Relaxed structures from a DFT study of these cases:
- the reaction O-[C3H9Si]* + Hf(NMe2)4 → O-Hf(NMe2)3* + [C3H9Si]NMe2 (Hf(NMe2)4 = tetrakis(dimethylamido)hafnium) at a full inhibitor layer of (dimethylamino)trimethylsilane (bound by SiMe3(NMe2) + H* → SiC3H9* + C2H7N; 0.7 per nm²) on methylated amorphous SiO2 (a model of SiOCH), with 2.8 Si-CH3 and 1.4 OH per nm²
- the reaction O-H* + Hf(NMe2)4 → O-Hf(NMe2)3* + HNMe2 (Hf(NMe2)4 = tetrakis(dimethylamido)hafnium) at a full inhibitor layer of (dimethylamino)trimethylsilane (bound by SiMe3(NMe2) + H* → SiC3H9* + C2H7N; 0.7 per nm²) on methylated amorphous SiO2 (a model of SiOCH), with 2.8 Si-CH3 and 1.4 OH per nm²
- tetrakis(dimethylamido)hafnium adsorbed on a full inhibitor layer of (dimethylamino)trimethylsilane (bound by SiMe3(NMe2) + H* → SiC3H9* + C2H7N; 0.7 per nm²) on methylated amorphous SiO2 (a model of SiOCH), with 2.8 Si-CH3 and 1.4 OH per nm²

They can include metastable forms and reference structures, such as a clean host or a free molecule. Learned potentials proposed many of the starting structures, and made any amorphous part.

A slab (C7H28O56Si30), relaxed in r2SCAN+rVV10 with the first 34 atoms held:
121
Lattice="12.0481 0 0 -0.1842 12.0409 0 0 0 27.5" pbc="T T F"
H 6.495 8.504 6
H 1.397 2.37 6.221
H 5.891 4.253 6.189
H 11.44 11.547 6.235
O 0.269 11.591 6.618
O 0.771 2.226 6.933
O 8.161 3.645 7.092
H 10.633 4.226 7.212
Si 6.606 3.958 7.436
Si 6.571 8.685 7.449
Si 0.771 0.764 7.654
O 7.192 10.182 7.743
H 2.94 4.14 7.884
Si 9.444 3.98 8.027
O 5.941 2.668 8.148
O 7.549 7.546 8.092
O 5.076 8.57 8.086
O 2.237 0.405 8.21
O 6.488 5.182 8.481
O 9.145 0.083 8.704
O 11.695 0.874 8.784
O 9.067 5.368 8.81
O 3.884 10.753 8.875
O 9.703 2.679 8.951
Si 7.654 6.183 8.968
Si 7.948 10.878 9
Si 3.326 0.06 9.347
Si 10.2 1.178 9.301
Si 4.285 9.267 9.312
O 8.806 9.659 9.647
O 2.968 8.441 9.835
O 6.863 11.426 10.101
O 5.329 9.28 10.562
O 2.308 11.819 10.685
Si 3.015 4.299 9.332
O 3.013 5.894 9.47
O 4.474 1.164 9.664
Si 5.368 2.515 9.671
O 4.383 3.745 9.99
O 1.801 3.605 10.157
O 7.304 6.467 10.515
Si 2.851 7.024 10.582
O 6.539 2.633 10.81
O 10.326 1.084 10.904
Si 9.204 9.481 11.211
O 1.411 6.79 11.295
O 10.685 10.026 11.467
O 11.73 3.252 11.552
O 4.136 7.034 11.585
Si 1.3 3.316 11.672
O 9.019 7.968 11.721
Si 7.093 11.467 11.715
Si 10.472 2.321 11.939
O 9.048 3.15 11.882
Si 4.97 8.403 11.918
Si 7.581 2.413 12.038
Si 7.672 7.094 11.95
Si 2.006 0.297 12.13
O 7.932 0.848 12.057
O 8.18 10.353 12.095
O 1.975 1.931 12.215
O 0.315 11.839 12.331
O 6.41 7.97 12.518
O 1.682 4.574 12.654
O 5.866 11.268 12.746
Si 1.157 6.122 12.758
Si 11.438 10.604 12.772
O 3.976 9.251 12.866
O 7.99 5.961 13.031
O 0.294 9.358 13.261
O 2.737 11.619 13.259
O 10.772 1.802 13.427
O 11.695 6.134 13.359
O 7.077 2.759 13.541
H 9.218 3.895 13.736
O 1.93 7.169 13.75
O 10.403 11.224 13.871
Si 3.357 10.283 13.954
Si 1.136 8.485 14.337
Si 5.963 11.253 14.413
Si 10.321 0.677 14.506
O 9.185 4.292 14.617
Si 8.497 5.776 14.568
H 8.265 10.356 14.67
O 8.766 0.982 14.806
H 7.025 9.114 14.762
O 6.215 0.735 14.933
Si 7.385 1.855 14.904
Si 11.285 6.511 14.929
O 9.694 6.832 14.939
O 2.266 9.502 14.877
O 4.528 10.719 14.951
C 7.272 10.136 15.052
H 2.202 1.198 15.205
H 1.4 2.756 15.405
H 6.226 5.465 15.426
O 0.046 7.884 15.369
C 7.103 6.036 15.735
H 6.831 7.094 15.742
H 11.398 4.214 15.785
O 11.155 0.815 15.852
C 1.755 1.872 15.94
H 0.842 5.118 16.129
C 11.8 5.179 16.088
H 7.292 10.189 16.143
C 7.286 2.754 16.499
H 2.555 2.188 16.615
H 6.391 3.372 16.563
H 8.161 3.369 16.689
H 1.091 10.768 16.689
H 7.362 5.754 16.755
Si 0.384 1.033 16.877
H 11.446 5.404 17.097
H 7.216 1.992 17.28
C 0.743 11.41 17.5
H 11.432 3.034 17.951
H -0.07 10.895 18.015
H 1.571 11.517 18.206
C 11.815 2.072 18.293
H 11.008 1.557 18.82
H 0.563 2.266 19.015

A slab (C15H52HfN4O56Si30), relaxed in r2SCAN+rVV10 with the first 34 atoms held:
158
Lattice="12.0481 0 0 -0.1842 12.0409 0 0 0 30" pbc="T T F"
H 6.495 8.504 6
H 1.397 2.37 6.221
H 5.891 4.253 6.189
H 11.44 11.547 6.236
O 0.269 11.591 6.618
O 0.771 2.226 6.933
O 8.161 3.645 7.092
H 10.633 4.226 7.212
Si 6.606 3.958 7.436
Si 6.571 8.685 7.449
Si 0.771 0.764 7.654
O 7.192 10.182 7.744
H 2.94 4.14 7.884
Si 9.444 3.98 8.027
O 5.941 2.668 8.148
O 7.549 7.546 8.092
O 5.076 8.57 8.086
O 2.237 0.405 8.21
O 6.488 5.182 8.481
O 9.145 0.083 8.704
O 11.695 0.874 8.784
O 9.067 5.368 8.81
O 3.884 10.753 8.875
O 9.703 2.679 8.951
Si 7.654 6.183 8.968
Si 7.948 10.878 9.001
Si 3.326 0.06 9.346
Si 10.2 1.178 9.301
Si 4.285 9.267 9.312
O 8.806 9.659 9.647
O 2.968 8.441 9.835
O 6.863 11.426 10.101
O 5.329 9.28 10.562
O 2.308 11.819 10.685
Si 3.017 4.295 9.329
O 3.04 5.892 9.442
O 4.476 1.159 9.662
Si 5.368 2.51 9.665
O 4.378 3.733 9.996
O 1.794 3.618 10.155
O 7.312 6.463 10.517
Si 2.857 7.014 10.558
O 6.56 2.628 10.773
O 10.32 1.085 10.911
O 1.401 6.769 11.234
Si 9.188 9.497 11.223
O 10.643 10.086 11.523
O 11.734 3.222 11.569
O 4.137 7.019 11.569
Si 1.301 3.31 11.671
O 9.025 7.977 11.721
Si 7.072 11.471 11.712
O 9.05 3.141 11.895
Si 4.975 8.385 11.906
Si 10.47 2.303 11.976
Si 7.578 2.416 12.018
Si 7.686 7.09 11.951
Si 1.999 0.299 12.129
O 7.916 0.846 12.068
O 8.134 10.338 12.102
O 2.002 1.934 12.206
O 0.297 11.879 12.348
O 6.41 7.951 12.516
O 1.67 4.579 12.645
Si 1.132 6.124 12.701
O 5.82 11.277 12.716
O 3.981 9.235 12.847
Si 11.39 10.678 12.829
O 8.021 5.962 13.032
O 11.664 6.162 13.285
O 0.245 9.422 13.313
O 2.719 11.598 13.256
O 10.752 1.834 13.487
O 7.007 2.793 13.484
O 1.901 7.184 13.677
H 9.193 3.864 13.809
Si 3.354 10.259 13.929
O 10.384 11.311 13.944
Si 1.117 8.485 14.304
Si 5.931 11.27 14.378
Si 10.272 0.762 14.63
Si 8.493 5.787 14.581
O 9.13 4.283 14.678
H 7.102 9.176 14.659
H 8.264 10.496 14.719
O 8.689 1.095 14.824
O 2.284 9.452 14.848
O 6.138 0.755 14.879
Si 7.278 1.91 14.865
Si 11.307 6.484 14.879
O 4.513 10.703 14.939
O 9.721 6.803 14.957
C 7.265 10.194 15.019
H 2.653 1.537 15.117
H 1.021 2.208 15.301
O 0.06 7.852 15.35
H 2.447 3.234 15.52
H 6.206 5.586 15.454
H 11.605 4.151 15.601
H 6.853 7.219 15.629
C 2.039 2.234 15.693
C 7.096 6.158 15.716
H 0.895 11.731 15.77
C 11.944 5.129 15.938
H 0.988 5.151 15.903
O 11.036 0.886 16.017
H 7.213 10.193 16.11
H 5.901 3.251 16.294
H 10.842 10.05 16.295
C 6.926 2.883 16.368
H 7.592 3.719 16.516
H 9.326 9.192 16.497
H 2.416 11.227 16.555
C 1.339 11.363 16.691
H 7.344 5.965 16.761
H 0.919 10.382 16.925
H 10.279 3.316 17.037
H 11.646 5.268 16.978
C 10.149 9.665 17.046
H 6.988 2.219 17.233
H 4.444 0.902 17.369
Si 2.125 1.824 17.503
H 10.665 8.867 17.604
N 1.252 0.258 17.808
H 4.407 2.599 17.817
H 8.854 3.848 17.93
N 9.682 10.724 17.922
C 3.917 1.636 17.984
C 9.825 3.348 18.027
Hf 10.876 0.432 18.067
H 7.733 9.961 18.209
H 0.275 3.235 18.412
H 1.821 4.066 18.45
N 9.68 2.019 18.576
C 1.339 3.097 18.608
H 10.431 4.002 18.679
C 8.618 10.267 18.786
H 2.687 11.396 18.856
H 4.06 1.383 19.035
C 1.636 11.654 19.021
H 1.091 10.737 19.239
H 7.758 2.314 19.402
H 8.924 9.394 19.383
H 8.315 11.053 19.478
C 8.78 2.049 19.712
H 1.458 2.836 19.661
H 1.737 0.27 19.885
N 11.204 0.122 20.124
H 11.003 10.061 20.098
H 8.751 1.082 20.213
H 9.09 2.799 20.456
H 11.359 2.159 20.62
C 11.13 10.889 20.797
C 11.469 1.175 21.078
H 0.06 10.762 21.294
H 0.442 1.111 21.5
H 10.37 10.782 21.589
H 10.784 1.128 21.941

A slab (C10H37HfN3O56Si29), relaxed in r2SCAN+rVV10 with the first 34 atoms held:
136
Lattice="12.0481 0 0 -0.1842 12.0409 0 0 0 30" pbc="T T F"
H 6.495 8.504 6
H 1.397 2.37 6.221
H 5.891 4.253 6.189
H 11.44 11.547 6.235
O 0.269 11.591 6.618
O 0.771 2.226 6.933
O 8.161 3.645 7.092
H 10.633 4.226 7.212
Si 6.606 3.958 7.436
Si 6.571 8.685 7.449
Si 0.771 0.764 7.654
O 7.192 10.182 7.744
H 2.94 4.14 7.884
Si 9.444 3.98 8.027
O 5.941 2.668 8.148
O 7.549 7.546 8.092
O 5.076 8.57 8.086
O 2.237 0.405 8.21
O 6.488 5.182 8.481
O 9.145 0.083 8.704
O 11.695 0.874 8.784
O 9.067 5.368 8.81
O 3.884 10.753 8.875
O 9.703 2.679 8.951
Si 7.654 6.183 8.968
Si 7.948 10.878 9.001
Si 3.326 0.06 9.346
Si 10.2 1.178 9.301
Si 4.285 9.267 9.312
O 8.806 9.659 9.647
O 2.968 8.441 9.835
O 6.863 11.426 10.101
O 5.329 9.28 10.562
O 2.308 11.819 10.685
Si 3.018 4.3 9.33
O 3.019 5.895 9.466
O 4.472 1.164 9.662
Si 5.367 2.513 9.67
O 4.385 3.745 9.99
O 1.803 3.606 10.152
O 7.304 6.463 10.516
Si 2.851 7.023 10.579
O 6.534 2.623 10.811
O 10.322 1.086 10.903
Si 9.201 9.481 11.213
O 1.408 6.786 11.285
O 11.724 3.261 11.531
O 10.678 10.03 11.485
O 4.134 7.033 11.585
Si 1.294 3.317 11.663
O 9.019 7.967 11.718
Si 7.093 11.467 11.714
Si 10.464 2.335 11.925
O 9.037 3.158 11.863
Si 4.969 8.402 11.918
Si 7.579 2.412 12.038
Si 7.674 7.091 11.951
Si 2.001 0.295 12.13
O 7.933 0.846 12.068
O 8.171 10.347 12.096
O 1.965 1.93 12.21
O 0.311 11.836 12.332
O 6.408 7.964 12.517
O 1.678 4.571 12.65
Si 1.154 6.121 12.75
O 5.86 11.265 12.739
Si 11.422 10.617 12.793
O 3.976 9.251 12.867
O 8.001 5.962 13.034
O 11.692 6.133 13.35
O 0.266 9.366 13.299
O 2.732 11.619 13.262
O 10.757 1.831 13.414
O 7.076 2.76 13.54
O 1.926 7.173 13.737
H 9.218 3.882 13.77
O 10.391 11.256 13.881
Si 3.353 10.283 13.955
Si 1.131 8.48 14.344
Si 5.967 11.245 14.403
Si 10.343 0.718 14.522
O 9.156 4.283 14.647
Si 8.494 5.778 14.576
H 7.087 9.118 14.668
H 8.28 10.407 14.756
O 6.233 0.725 14.923
O 8.788 1.03 14.857
Si 7.384 1.867 14.911
Si 11.295 6.484 14.929
O 2.266 9.496 14.879
O 4.53 10.72 14.946
H 3.227 1.842 14.971
O 9.705 6.815 14.952
C 7.271 10.125 15.044
H 1.665 2.638 15.209
H 6.22 5.484 15.425
O 0.062 7.85 15.384
C 2.596 2.35 15.713
H 11.435 4.159 15.712
C 7.09 6.069 15.724
H 6.812 7.125 15.691
O 11.254 0.883 15.813
H 3.11 3.28 16.004
H 0.857 5.077 16.115
C 11.815 5.123 16.051
H 7.205 10.102 16.135
C 7.195 2.778 16.492
H 6.265 3.348 16.51
H 8.027 3.441 16.707
H 0.736 10.554 16.731
H 4.196 0.512 16.793
H 7.339 5.824 16.757
N 2.327 1.5 16.86
H 11.437 5.297 17.061
H 7.129 2.026 17.283
Hf 0.412 1.119 17.373
C 3.547 1.045 17.499
H 11.753 9.596 17.798
C 0.537 10.314 17.784
H 4.123 1.892 17.903
H 9.875 1.972 18.223
H 1.435 9.803 18.159
H 3.312 0.373 18.327
H 10.041 3.712 18.478
N 0.244 11.519 18.54
N 11.85 2.611 18.59
C 10.42 2.729 18.799
H 1.616 3.501 19.128
H 0.243 4.62 19.085
C 0.549 3.594 19.338
H 10.147 2.599 19.856
C -0.021 11.257 19.933
H 11.17 10.579 20.064
H 0.401 3.473 20.421
H 0.842 10.783 20.423
H 11.994 0.147 20.458
